Relaxed crystal structures

Sr2Ta2O7 (Cmcm), relaxed in r2SCAN:
{"group": "Cmcm", "cell": {"a": 3.958, "b": 27.316, "c": 5.702}, "sites": [["Sr", "4c", 0, 0.2865, 0.25], ["Sr", "4c", 0, 0.5533, 0.25], ["Ta", "4c", 0, 0.1597, 0.25], ["Ta", "4c", 0, 0.945, 0.25], ["O", "4a", 0, 0, 0], ["O", "4c", 0, 0.453, 0.25], ["O", "4c", 0, 0.6493, 0.25], ["O", "8f", 0, 0.0992, 0.0079], ["O", "8f", 0, 0.2063, 0.0119]]}

Sr2InTaO6 (I4/m), relaxed in r2SCAN:
{"group": "I4/m", "cell": {"a": 5.707, "c": 8.248}, "sites": [["Sr", "4d", 0, 0.5, 0.25], ["In", "2a", 0, 0, 0], ["Ta", "2b", 0, 0, 0.5], ["O", "4e", 0, 0, 0.2596], ["O", "8h", 0.2063, 0.3144, 0]]}

Sr2ScTaO6 (P21/c), relaxed in r2SCAN:
{"group": "P2_1/c", "cell": {"a": 5.703, "b": 5.704, "c": 9.862, "beta": 125.28}, "sites": [["Sr", "4e", 0.2539, 0.0201, 0.7499], ["Sc", "2a", 0, 0, 0], ["Ta", "2d", 0.5, 0, 0.5], ["O", "4e", 0.197, 0.0098, 0.2569], ["O", "4e", 0.2619, 0.7173, 0.0309], ["O", "4e", 0.3153, 0.2299, 0.0316]]}

Sr3ZnTa2O9 (P-3m1), relaxed in r2SCAN:
{"group": "P-3m1", "cell": {"a": 5.667, "c": 6.979}, "sites": [["Sr", "1a", 0, 0, 0], ["Sr", "2d", "1/3", "2/3", 0.3399], ["Zn", "1b", 0, 0, 0.5], ["Ta", "2d", "1/3", "2/3", 0.8228], ["O", "3e", 0.5, 0, 0], ["O", "6i", 0.1699, 0.8301, 0.6738]]}

Sr5Ta4O15 (P-3m1), relaxed in r2SCAN:
{"group": "P-3m1", "cell": {"a": 5.661, "c": 11.538}, "sites": [["Sr", "1a", 0, 0, 0], ["Sr", "2d", "1/3", "2/3", 0.2219], ["Sr", "2d", "1/3", "2/3", 0.5598], ["Ta", "2c", 0, 0, 0.3179], ["Ta", "2d", "1/3", "2/3", 0.8952], ["O", "3e", 0.5, 0, 0], ["O", "6i", 0.1651, 0.8349, 0.8074], ["O", "6i", 0.1687, 0.8313, 0.3908]]}

Sr2LaTa3O11 (Immm), relaxed in r2SCAN:
{"group": "Immm", "cell": {"a": 3.956, "b": 5.705, "c": 21.598}, "sites": [["Sr", "4i", 0, 0, 0.2962], ["La", "2b", 0, 0.5, 0.5], ["Ta", "2d", 0.5, 0, 0.5], ["Ta", "4i", 0, 0, 0.1356], ["O", "2c", 0.5, 0.5, 0], ["O", "4j", 0.5, 0, 0.1207], ["O", "8l", 0, 0.2366, 0.0596], ["O", "8l", 0, 0.2376, 0.1948]]}
